Relaxed surfaces of Y3N2 (R-3m)

Miller indices refer to the conventional cell with roughly a = 3.5 Å, c = 26.4 Å. A slab's termination, or an adsorbate's site, needn't be the most stable one. Unless it was free, the lattice is the bulk crystal's, which may come from another functional.

A (0001) slab (4 N and 6 Y atoms), relaxed in r2SCAN+rVV10:
10
Lattice="3.4842 0 0 -1.7421 3.0174 0 0 0 29.4643" pbc="T T F"
Y 0 0 7.67
N 1.742 1.006 8.911
Y 0 2.012 10.383
N 0 0 11.814
Y 1.742 1.006 13.095
Y 0 2.012 16.369
N 0 0 17.651
Y 1.742 1.006 19.081
N 0 2.012 20.553
Y 0 0 21.795

A (0 1 -1 11) slab (12 N and 18 Y atoms), relaxed in r2SCAN+rVV10:
30
Lattice="3.4842 0 0 1.7421 14.0898 0 0 0 26.4224" pbc="T T F"
Y 3.484 3.863 7.749
N 1.742 5.313 8.195
Y 3.484 6.964 8.73
N 1.742 8.676 9.149
Y 3.484 10.18 9.425
Y 1.742 1.362 9.509
N 3.484 2.934 9.871
Y 1.742 4.625 10.512
N 3.484 6.298 10.939
Y 1.742 7.921 11.418
Y 1.742 13.074 11.369
N 1.742 0.57 11.727
Y 3.484 2.235 12.297
N 1.742 3.912 12.825
Y 3.484 10.7 13.17
Y 3.484 5.506 13.253
N 1.742 12.294 13.597
Y 3.484 13.971 14.126
N 3.484 1.546 14.695
Y 1.742 8.284 15.005
Y 1.742 3.132 15.054
N 3.484 9.908 15.483
Y 1.742 11.581 15.911
N 3.484 13.272 16.551
Y 3.484 0.754 16.913
Y 3.484 6.026 16.997
N 1.742 7.53 17.273
Y 3.484 9.242 17.693
N 1.742 10.893 18.227
Y 3.484 12.343 18.673

A (01-18) slab (10 N and 15 Y atoms), relaxed in r2SCAN+rVV10:
25
Lattice="3.4842 0 0 0 11.8684 0 0 0 24.9031" pbc="T T F"
Y 0 4.533 7.713
N 1.742 6.051 7.925
Y 0 7.765 8.195
N 1.742 9.526 8.346
Y 0 11.052 8.39
Y 1.742 2.384 9.84
N 0 3.999 9.96
Y 1.742 5.75 10.323
N 0 7.468 10.487
Y 1.742 9.146 10.705
Y 0 0.314 12.002
N 1.742 1.954 12.168
Y 0 3.685 12.452
N 1.742 5.417 12.735
Y 0 7.057 12.901
Y 1.742 10.093 14.198
N 0 11.771 14.416
Y 1.742 1.62 14.58
N 0 3.372 14.943
Y 1.742 4.987 15.063
Y 0 8.187 16.513
N 1.742 9.713 16.557
Y 0 11.475 16.708
N 1.742 1.32 16.978
Y 0 2.838 17.19

A (01-15) slab (8 N and 12 Y atoms), relaxed in r2SCAN+rVV10:
20
Lattice="3.4842 0 0 1.7421 10.0699 0 0 0 23.9113" pbc="T T F"
Y 1.742 7.328 7.745
N 3.484 5.839 8.014
Y 1.742 4.08 8.218
N 3.484 2.374 8.316
Y 1.742 0.826 8.372
Y 3.484 5.953 10.387
N 1.742 4.281 10.54
N 1.742 0.801 10.744
Y 3.484 2.566 10.706
Y 1.742 9.259 10.922
Y 1.742 4.375 12.989
Y 1.742 0.997 13.206
N 3.484 2.763 13.168
N 1.742 9.352 13.371
Y 3.484 7.681 13.524
Y 3.484 2.737 15.539
N 1.742 1.189 15.596
Y 1.742 9.553 15.694
N 3.484 7.795 15.897
Y 1.742 6.306 16.166
